Relaxed surfaces of Y4MnS7 (Cm)

Miller indices refer to the conventional cell with roughly a = 12.6 Å, b = 3.8 Å, c = 11.5 Å, beta = 105.2°. A slab's termination, or an adsorbate's site, needn't be the most stable one. Unless it was free, the lattice is the bulk crystal's, which may come from another functional.

A (31-1) slab with H added as an adsorbate (HMn6S42Y24, net moment 1 μB), relaxed in r2SCAN with the first 42 atoms held:
73
Lattice="8.4844 0 0 1.0929 22.1969 0 0 0 22.7621" pbc="T T F"
S 3.947 8.776 6.091
S 8.735 19.875 6.091
Y 1.32 8.8 6.714
Y 6.109 19.898 6.714
S 7.353 7.285 6.918
S 3.658 18.383 6.918
S 7.522 10.599 7.129
S 3.827 21.697 7.129
S 2.264 5.958 7.23
Mn 4.702 6.657 7.213
S 7.053 17.057 7.23
Mn 1.007 17.755 7.213
Y 4.847 10.943 7.324
Y 1.152 22.041 7.324
S 5.898 0.488 7.522
S 2.202 11.586 7.522
Y 8.355 4.932 7.605
Y 4.659 16.03 7.605
S 5.601 4.144 7.687
S 1.905 15.243 7.687
Y 3.662 2.022 8.125
S 0.938 2.385 8.059
Y 8.451 13.12 8.125
S 5.727 13.483 8.059
S 1.422 8.544 9.208
S 6.211 19.643 9.208
Y 7.208 8.696 9.338
Y 3.513 19.795 9.338
S 4.868 7.072 9.667
S 1.172 18.171 9.667
Mn 2.351 6.303 9.896
S 4.917 10.392 9.948
Mn 7.14 17.401 9.896
S 1.222 21.49 9.948
S 8.338 5.532 10.142
Y 2.249 10.897 10.13
S 4.642 16.63 10.142
Y 7.037 21.995 10.13
S 3.305 0.424 10.346
S 8.093 11.522 10.346
Y 5.827 4.65 10.369
Y 2.132 15.749 10.369
S 3.177 3.787 10.437
S 7.966 14.879 10.426
Y 0.999 1.992 10.836
Y 5.782 13.116 10.822
S 6.779 2.215 10.882
S 3.076 13.314 10.863
Y 4.591 8.32 12.063
Y 9.397 19.418 12.066
S 3.685 19.456 12.141
S 7.346 8.404 12.177
S 7.11 17.895 12.393
Mn 8.349 6.072 12.504
S 2.306 6.784 12.454
Mn 4.695 17.2 12.525
S 2.395 10.279 12.769
S 7.18 21.357 12.762
S 5.59 5.623 12.888
Y 8.188 10.889 12.927
S 1.847 16.726 12.862
Y 4.501 21.95 12.929
Y 7.997 15.438 13.038
S 0.815 0.265 13.113
Y 3.215 4.323 13.05
S 5.614 11.475 13.127
S 5.289 14.857 13.136
S 0.532 3.686 13.193
Y 6.974 1.69 13.418
Y 3.262 12.832 13.404
S 4.378 2.048 14.061
S 0.676 13.172 14.068
H 4.608 17.486 14.074

A (31-1) slab with H added as an adsorbate (HMn6S42Y24), relaxed in r2SCAN with the first 42 atoms held:
73
Lattice="8.4844 0 0 1.0929 22.1969 0 0 0 22.7621" pbc="T T F"
S 4.377 2.038 6.147
S 0.682 13.136 6.147
Y 6.983 1.638 6.725
Y 3.287 12.736 6.725
S 0.556 3.677 7.017
S 5.345 14.775 7.017
S 0.817 0.235 7.11
S 5.606 11.333 7.11
Y 3.238 4.338 7.177
Y 8.027 15.436 7.177
Y 8.209 10.855 7.328
Y 4.514 21.954 7.328
S 5.608 5.64 7.366
S 1.912 16.738 7.366
S 2.39 10.234 7.48
S 7.179 21.333 7.48
Mn 8.373 6.055 7.75
S 2.318 6.784 7.791
Mn 4.677 17.153 7.75
S 7.106 17.882 7.791
S 7.376 8.386 8.107
S 3.68 19.485 8.107
Y 4.616 8.33 8.18
Y 9.404 19.428 8.18
S 6.771 2.192 9.208
S 3.075 13.29 9.208
Y 0.981 1.987 9.345
Y 5.769 13.085 9.345
S 3.175 3.843 9.79
S 7.964 14.942 9.79
S 3.305 0.424 9.916
Y 5.827 4.65 9.893
S 8.093 11.522 9.916
Y 2.132 15.749 9.893
S 8.338 5.532 10.12
Y 2.249 10.897 10.132
S 4.642 16.63 10.12
Y 7.037 21.995 10.132
S 4.917 10.392 10.314
S 1.222 21.49 10.314
Mn 2.351 6.303 10.366
Mn 7.14 17.401 10.366
S 4.851 7.12 10.586
S 1.173 18.214 10.562
S 1.375 8.526 10.797
Y 7.17 8.784 10.838
S 6.171 19.63 10.761
Y 3.492 19.856 10.87
Y 3.653 1.949 12.118
Y 8.499 13.109 12.082
S 0.95 2.401 12.245
S 5.781 13.569 12.231
S 5.638 4.106 12.595
Y 8.383 4.913 12.627
S 1.919 15.238 12.585
Y 4.638 16.086 12.644
S 5.909 0.456 12.736
Y 4.919 11.149 12.818
S 2.218 11.489 12.794
Mn 4.802 6.427 12.921
Y 1.165 22.044 12.925
S 2.271 6.058 13.028
S 7.054 17.119 12.969
Mn 1.037 17.772 12.999
S 7.517 10.585 13.132
S 3.843 21.693 13.11
S 7.351 7.279 13.305
Y 1.209 8.762 13.343
S 3.678 18.431 13.298
Y 6.163 19.86 13.34
S 4.043 8.739 14.062
S 8.756 19.864 14.117
H 4.461 8.726 15.336

A (31-1) slab with H added as an adsorbate (HMn6S42Y24), relaxed in r2SCAN with the first 42 atoms held:
73
Lattice="8.4844 0 0 1.0929 22.1969 0 0 0 22.7621" pbc="T T F"
S 4.377 2.038 6.147
S 0.682 13.136 6.147
Y 6.983 1.638 6.725
Y 3.287 12.736 6.725
S 0.556 3.677 7.017
S 5.345 14.775 7.017
S 0.817 0.235 7.11
S 5.606 11.333 7.11
Y 3.238 4.338 7.177
Y 8.027 15.436 7.177
Y 8.209 10.855 7.328
Y 4.514 21.954 7.328
S 5.608 5.64 7.366
S 1.912 16.738 7.366
S 2.39 10.234 7.48
S 7.179 21.333 7.48
Mn 8.373 6.055 7.75
S 2.318 6.784 7.791
Mn 4.677 17.153 7.75
S 7.106 17.882 7.791
S 7.376 8.386 8.107
S 3.68 19.485 8.107
Y 4.616 8.33 8.18
Y 9.404 19.428 8.18
S 6.771 2.192 9.208
S 3.075 13.29 9.208
Y 0.981 1.987 9.345
Y 5.769 13.085 9.345
S 3.175 3.843 9.79
S 7.964 14.942 9.79
S 3.305 0.424 9.916
Y 5.827 4.65 9.893
S 8.093 11.522 9.916
Y 2.132 15.749 9.893
S 8.338 5.532 10.12
Y 2.249 10.897 10.132
S 4.642 16.63 10.12
Y 7.037 21.995 10.132
S 4.917 10.392 10.314
S 1.222 21.49 10.314
Mn 2.351 6.303 10.366
Mn 7.14 17.401 10.366
S 4.911 7.125 10.585
S 1.171 18.213 10.562
S 1.409 8.53 10.798
Y 7.224 8.845 10.82
S 6.174 19.63 10.766
Y 3.493 19.845 10.866
Y 3.651 1.921 12.121
Y 8.472 13.126 12.09
S 0.937 2.365 12.248
S 5.766 13.504 12.24
S 5.569 4.234 12.637
Y 8.288 4.752 12.596
S 1.908 15.241 12.582
Y 4.652 16.038 12.637
S 5.914 0.476 12.742
S 2.265 11.568 12.77
Mn 4.412 6.491 12.877
Y 4.919 10.992 12.886
Y 1.151 21.999 12.931
S 2.102 6.004 12.97
S 7.053 17.097 12.96
Mn 1.041 17.745 12.996
S 7.581 10.561 13.104
S 3.837 21.678 13.114
S 3.688 18.401 13.288
Y 6.151 19.831 13.344
Y 1.506 8.918 13.354
S 7.709 7.297 13.527
H 6.549 7.829 13.985
S 4.133 8.671 14.008
S 8.743 19.832 14.12

A (31-1) slab with H added as an adsorbate (HMn6S42Y24, net moment 1 μB), relaxed in r2SCAN with the first 42 atoms held:
73
Lattice="8.4844 0 0 1.0929 22.1969 0 0 0 22.7621" pbc="T T F"
S 4.377 2.038 6.147
S 0.682 13.136 6.147
Y 6.983 1.638 6.725
Y 3.287 12.736 6.725
S 0.556 3.677 7.017
S 5.345 14.775 7.017
S 0.817 0.235 7.11
S 5.606 11.333 7.11
Y 3.238 4.338 7.177
Y 8.027 15.436 7.177
Y 8.209 10.855 7.328
Y 4.514 21.954 7.328
S 5.608 5.64 7.366
S 1.912 16.738 7.366
S 2.39 10.234 7.48
S 7.179 21.333 7.48
Mn 8.373 6.055 7.75
S 2.318 6.784 7.791
Mn 4.677 17.153 7.75
S 7.106 17.882 7.791
S 7.376 8.386 8.107
S 3.68 19.485 8.107
Y 4.616 8.33 8.18
Y 9.404 19.428 8.18
S 6.771 2.192 9.208
S 3.075 13.29 9.208
Y 0.981 1.987 9.345
Y 5.769 13.085 9.345
S 3.175 3.843 9.79
S 7.964 14.942 9.79
S 3.305 0.424 9.916
Y 5.827 4.65 9.893
S 8.093 11.522 9.916
Y 2.132 15.749 9.893
S 8.338 5.532 10.12
Y 2.249 10.897 10.132
S 4.642 16.63 10.12
Y 7.037 21.995 10.132
S 4.917 10.392 10.314
S 1.222 21.49 10.314
Mn 2.351 6.303 10.366
Mn 7.14 17.401 10.366
S 4.87 7.117 10.554
S 1.178 18.204 10.592
S 6.175 19.63 10.729
S 1.384 8.532 10.756
Y 7.189 8.749 10.879
Y 3.495 19.835 10.885
Y 3.675 2.012 12.123
Y 8.448 13.114 12.121
S 0.963 2.405 12.214
S 5.74 13.494 12.216
S 5.605 4.155 12.579
Y 8.353 4.941 12.639
S 1.899 15.281 12.577
Y 4.664 16.039 12.639
S 5.921 0.448 12.73
S 2.211 11.569 12.718
Y 4.872 10.956 12.927
S 7.058 17.092 12.918
Y 1.196 22.062 12.911
S 2.271 6.009 12.953
Mn 4.743 6.666 12.995
S 7.545 10.598 13.091
Mn 1.051 17.676 13.06
S 3.86 21.7 13.091
S 7.391 7.31 13.284
Y 1.372 8.755 13.339
S 3.747 18.421 13.266
Y 6.175 19.831 13.31
S 8.802 19.806 13.983
S 3.968 8.766 14.095
H 1.15 17.21 14.561

A (31-1) slab with H added as an adsorbate (HMn6S42Y24, net moment 1 μB), relaxed in r2SCAN with the first 42 atoms held:
73
Lattice="8.4844 0 0 1.0929 22.1969 0 0 0 22.7621" pbc="T T F"
S 4.377 2.038 6.147
S 0.682 13.136 6.147
Y 6.983 1.638 6.725
Y 3.287 12.736 6.725
S 0.556 3.677 7.017
S 5.345 14.775 7.017
S 0.817 0.235 7.11
S 5.606 11.333 7.11
Y 3.238 4.338 7.177
Y 8.027 15.436 7.177
Y 8.209 10.855 7.328
Y 4.514 21.954 7.328
S 5.608 5.64 7.366
S 1.912 16.738 7.366
S 2.39 10.234 7.48
S 7.179 21.333 7.48
Mn 8.373 6.055 7.75
S 2.318 6.784 7.791
Mn 4.677 17.153 7.75
S 7.106 17.882 7.791
S 7.376 8.386 8.107
S 3.68 19.485 8.107
Y 4.616 8.33 8.18
Y 9.404 19.428 8.18
S 6.771 2.192 9.208
S 3.075 13.29 9.208
Y 0.981 1.987 9.345
Y 5.769 13.085 9.345
S 3.175 3.843 9.79
S 7.964 14.942 9.79
S 3.305 0.424 9.916
Y 5.827 4.65 9.893
S 8.093 11.522 9.916
Y 2.132 15.749 9.893
S 8.338 5.532 10.12
Y 2.249 10.897 10.132
S 4.642 16.63 10.12
Y 7.037 21.995 10.132
S 4.917 10.392 10.314
S 1.222 21.49 10.314
Mn 2.351 6.303 10.366
Mn 7.14 17.401 10.366
S 4.873 7.116 10.552
S 1.155 18.176 10.573
S 1.388 8.524 10.743
S 6.153 19.647 10.804
Y 7.196 8.743 10.884
Y 3.448 19.846 10.941
Y 3.663 2.053 12.108
Y 8.528 13.101 12.12
S 0.935 2.369 12.21
S 5.814 13.523 12.252
S 2.093 15.02 12.461
H 1.635 19.891 12.469
S 5.605 4.155 12.575
Y 8.364 4.928 12.636
Y 4.636 16.016 12.632
S 5.895 0.49 12.703
S 2.227 11.483 12.736
Mn 9.173 18.602 12.847
S 2.288 5.981 12.944
Y 4.899 10.961 12.929
Y 1.158 22.021 12.942
Mn 4.767 6.66 12.994
S 7.204 17.276 12.966
S 7.564 10.575 13.084
S 3.835 21.748 13.139
S 7.407 7.292 13.284
Y 1.398 8.739 13.33
S 3.759 18.392 13.349
Y 6.012 19.967 13.395
S 4.002 8.751 14.084
S 8.526 20.069 14.479

A (31-1) slab with H added as an adsorbate (HMn6S42Y24, net moment 1 μB), relaxed in HSE06+D4 with the first 42 atoms held:
73
Lattice="8.4844 0 0 1.0929 22.1969 0 0 0 22.7621" pbc="T T F"
S 3.947 8.776 6.091
S 8.735 19.875 6.091
Y 1.32 8.8 6.714
Y 6.109 19.898 6.714
S 7.353 7.285 6.918
S 3.658 18.383 6.918
S 7.522 10.599 7.129
S 3.827 21.697 7.129
S 2.264 5.958 7.23
Mn 4.702 6.657 7.213
S 7.053 17.057 7.23
Mn 1.007 17.755 7.213
Y 4.847 10.943 7.324
Y 1.152 22.041 7.324
S 5.898 0.488 7.522
S 2.202 11.586 7.522
Y 8.355 4.932 7.605
Y 4.659 16.03 7.605
S 5.601 4.144 7.687
S 1.905 15.243 7.687
Y 3.662 2.022 8.125
S 0.938 2.385 8.059
Y 8.451 13.12 8.125
S 5.727 13.483 8.059
S 1.422 8.544 9.208
S 6.211 19.643 9.208
Y 7.208 8.696 9.338
Y 3.513 19.795 9.338
S 4.868 7.072 9.667
S 1.172 18.171 9.667
Mn 2.351 6.303 9.896
S 4.917 10.392 9.948
Mn 7.14 17.401 9.896
S 1.222 21.49 9.948
S 8.338 5.532 10.142
Y 2.249 10.897 10.13
S 4.642 16.63 10.142
Y 7.037 21.995 10.13
S 3.305 0.424 10.346
S 8.093 11.522 10.346
Y 5.827 4.65 10.369
Y 2.132 15.749 10.369
S 3.186 3.774 10.409
S 7.975 14.867 10.4
Y 1.003 1.985 10.809
S 6.79 2.214 10.837
Y 5.789 13.113 10.796
S 3.088 13.315 10.816
Y 4.587 8.321 12.03
Y 9.392 19.421 12.035
S 7.331 8.417 12.146
S 3.671 19.464 12.113
S 2.317 6.785 12.445
S 7.121 17.9 12.386
Mn 8.341 6.084 12.499
Mn 4.677 17.204 12.505
S 2.396 10.285 12.741
S 7.177 21.36 12.734
S 1.836 16.738 12.828
S 5.573 5.634 12.854
Y 8.182 10.893 12.894
Y 4.494 21.95 12.895
Y 3.209 4.318 13
Y 7.991 15.441 12.989
S 0.811 0.264 13.059
S 0.539 3.664 13.134
S 5.614 11.484 13.074
S 5.292 14.845 13.084
Y 3.271 12.834 13.346
Y 6.983 1.685 13.359
S 4.389 2.053 13.969
S 0.688 13.182 13.976
H 4.583 17.482 14.063
